Relaxed structures: I41/amd Sn(100) on P63/mmc Be(0001)

5 cells of Sn(100) on 21 of Be(0001), with [01-1] along [11-20]; the film is strained by +2.1% and −2.0% in the plane and +0.0% along its normal. The learned potential PET-MAD placed the film on the substrate, for up to three pairs of terminations. DFT then relaxed up to 6 Å on each side of the interface, with the rest of the substrate held and the rest of the film rigid, and the same atoms of each slab alone.

The interface (Be126Sn40), relaxed in r2SCAN+rVV10:
166
Lattice="-6.7842 0 0 -1.1307 -13.7091 0 0 0 33.6" pbc="T T F"
Be -5.654 -12.403 6.807
Be -3.393 -12.403 6.807
Be -1.132 -12.403 6.807
Be -6.785 -10.444 6.807
Be -4.524 -10.444 6.807
Be -2.262 -10.444 6.807
Be -5.654 -8.486 6.807
Be -3.393 -8.486 6.807
Be -1.132 -8.486 6.807
Be -6.785 -6.527 6.807
Be -4.524 -6.527 6.807
Be -2.262 -6.527 6.807
Be -5.654 -4.569 6.807
Be -3.393 -4.569 6.807
Be -1.132 -4.569 6.807
Be -6.785 -2.611 6.807
Be -4.524 -2.611 6.807
Be -2.262 -2.611 6.807
Be -5.654 -0.652 6.807
Be -3.393 -0.652 6.807
Be -1.132 -0.652 6.807
Be -6.784 -13.053 8.637
Be -4.523 -13.053 8.637
Be -2.261 -13.053 8.637
Be -5.654 -11.095 8.637
Be -3.392 -11.095 8.637
Be -1.131 -11.095 8.637
Be -6.784 -9.136 8.637
Be -4.523 -9.136 8.637
Be -2.261 -9.136 8.637
Be -5.654 -7.178 8.637
Be -3.392 -7.178 8.637
Be -1.131 -7.178 8.637
Be -6.784 -5.219 8.637
Be -4.523 -5.219 8.637
Be -2.261 -5.219 8.637
Be -5.654 -3.261 8.637
Be -3.392 -3.261 8.637
Be -1.131 -3.261 8.637
Be -6.784 -1.302 8.637
Be -4.523 -1.302 8.637
Be -2.261 -1.302 8.637
Be -5.651 -12.402 10.423
Be -3.389 -12.402 10.423
Be -1.128 -12.402 10.423
Be -6.781 -10.443 10.423
Be -4.52 -10.443 10.423
Be -2.259 -10.443 10.423
Be -5.651 -8.485 10.423
Be -3.389 -8.485 10.423
Be -1.128 -8.485 10.423
Be -6.781 -6.527 10.423
Be -4.52 -6.527 10.423
Be -2.259 -6.527 10.423
Be -5.651 -4.568 10.423
Be -3.389 -4.568 10.423
Be -1.128 -4.568 10.423
Be -6.781 -2.61 10.423
Be -4.52 -2.61 10.423
Be -2.259 -2.61 10.423
Be -5.651 -0.651 10.423
Be -3.389 -0.651 10.423
Be -1.128 -0.651 10.423
Be -6.782 -13.053 12.216
Be -4.519 -13.054 12.227
Be -2.261 -13.055 12.228
Be -5.652 -11.099 12.218
Be -3.39 -11.102 12.228
Be -1.129 -11.098 12.218
Be -6.779 -9.14 12.216
Be -4.523 -9.14 12.227
Be -2.259 -9.142 12.225
Be -5.652 -7.18 12.226
Be -3.391 -7.178 12.22
Be -1.126 -7.178 12.227
Be -6.782 -5.223 12.228
Be -4.522 -5.221 12.226
Be -2.26 -5.221 12.215
Be -5.652 -3.27 12.226
Be -3.388 -3.266 12.214
Be -1.131 -3.267 12.226
Be -6.784 -1.305 12.224
Be -4.519 -1.305 12.226
Be -2.257 -1.306 12.221
Be -5.639 -12.404 14.019
Be -3.386 -12.403 14.039
Be -1.13 -12.402 14.016
Be -6.78 -10.44 14.024
Be -4.515 -10.438 14.012
Be -2.26 -10.442 14.018
Be -5.644 -8.481 14.024
Be -3.386 -8.484 14.002
Be -1.124 -8.482 14.005
Be -6.776 -6.527 14.033
Be -4.52 -6.525 14.018
Be -2.248 -6.533 14.013
Be -5.65 -4.568 14.034
Be -3.39 -4.568 14.021
Be -1.121 -4.567 14.019
Be -6.778 -2.607 14.005
Be -4.519 -2.607 14.006
Be -2.251 -2.605 14.026
Be -5.644 -0.655 14.003
Be -3.384 -0.649 14.018
Be -1.125 -0.649 14.02
Be -6.785 -13.064 15.787
Be -4.528 -13.078 15.843
Be -5.648 -11.112 15.814
Be -3.388 -11.106 15.845
Be -1.134 -11.099 15.816
Be -6.775 -9.138 15.797
Be -4.512 -9.138 15.844
Be -2.247 -9.128 15.816
Be -5.651 -7.183 15.833
Be -3.394 -7.18 15.796
Be -1.128 -7.191 15.828
Be -6.785 -5.244 15.848
Be -2.261 -5.241 15.795
Be -5.642 -3.257 15.832
Be -3.386 -3.259 15.795
Be -1.119 -3.273 15.849
Be -6.781 -1.301 15.811
Be -4.511 -1.301 15.813
Be -2.252 -1.304 15.81
Be -2.267 -13.061 15.862
Be -4.532 -5.223 15.859
Sn -6.408 -13.574 18.325
Sn -1.921 -11.452 18.299
Sn -4.853 -10.733 18.289
Sn -7.17 -8.625 18.331
Sn -3.364 -8.107 18.349
Sn -5.458 -5.944 18.349
Sn -1.593 -5.239 18.289
Sn -4.033 -3.224 18.289
Sn -6.95 -2.541 18.334
Sn -2.286 -0.398 18.362
Sn -5.358 -11.566 21.339
Sn -1.395 -10.611 21.343
Sn -2.194 -6.088 21.332
Sn -3.429 -2.384 21.334
Sn -2.975 -13.33 21.396
Sn -3.78 -8.849 21.397
Sn -6.596 -7.853 21.373
Sn -5.011 -5.112 21.377
Sn -0.609 -3.353 21.375
Sn -5.814 -0.622 21.379
Sn -6.371 -13.348 24.263
Sn -1.975 -11.584 24.258
Sn -4.788 -10.606 24.263
Sn -7.177 -8.842 24.258
Sn -3.205 -7.864 24.263
Sn -5.594 -6.1 24.258
Sn -1.622 -5.123 24.263
Sn -4.011 -3.358 24.258
Sn -6.824 -2.381 24.263
Sn -2.428 -0.616 24.258
Sn -2.89 -13.178 27.001
Sn -5.458 -11.748 27.008
Sn -1.307 -10.436 27.001
Sn -3.875 -9.006 27.008
Sn -6.508 -7.694 27.001
Sn -2.292 -6.264 27.008
Sn -4.925 -4.952 27.001
Sn -0.709 -3.523 27.008
Sn -3.342 -2.21 27.001
Sn -5.91 -0.781 27.008

The strained slab of I41/amd Sn(100) alone (Sn40), relaxed in r2SCAN+rVV10:
40
Lattice="-6.7842 0 0 -1.1307 -13.7091 0 0 0 21.6" pbc="T T F"
Sn -6.257 -13.126 6.604
Sn -2.09 -11.787 6.593
Sn -4.675 -10.386 6.603
Sn -7.293 -9.047 6.59
Sn -3.093 -7.646 6.606
Sn -5.707 -6.304 6.588
Sn -1.509 -4.903 6.608
Sn -4.125 -3.563 6.587
Sn -6.709 -2.16 6.604
Sn -2.541 -0.82 6.592
Sn -2.938 -13.263 9.312
Sn -5.416 -11.669 9.322
Sn -1.355 -10.52 9.314
Sn -3.834 -8.927 9.322
Sn -6.555 -7.78 9.31
Sn -2.251 -6.187 9.324
Sn -4.974 -5.037 9.309
Sn -0.668 -3.444 9.323
Sn -3.393 -2.297 9.309
Sn -5.87 -0.7 9.323
Sn -6.378 -13.354 12.268
Sn -1.982 -11.589 12.263
Sn -4.795 -10.612 12.268
Sn -7.183 -8.847 12.263
Sn -3.212 -7.87 12.268
Sn -5.6 -6.106 12.263
Sn -1.629 -5.128 12.268
Sn -4.017 -3.364 12.263
Sn -6.83 -2.386 12.268
Sn -2.434 -0.622 12.263
Sn -2.896 -13.183 15.007
Sn -5.464 -11.753 15.013
Sn -1.313 -10.441 15.007
Sn -3.881 -9.012 15.013
Sn -6.514 -7.699 15.007
Sn -2.298 -6.27 15.013
Sn -4.931 -4.958 15.007
Sn -0.715 -3.528 15.013
Sn -3.348 -2.216 15.007
Sn -5.916 -0.786 15.013
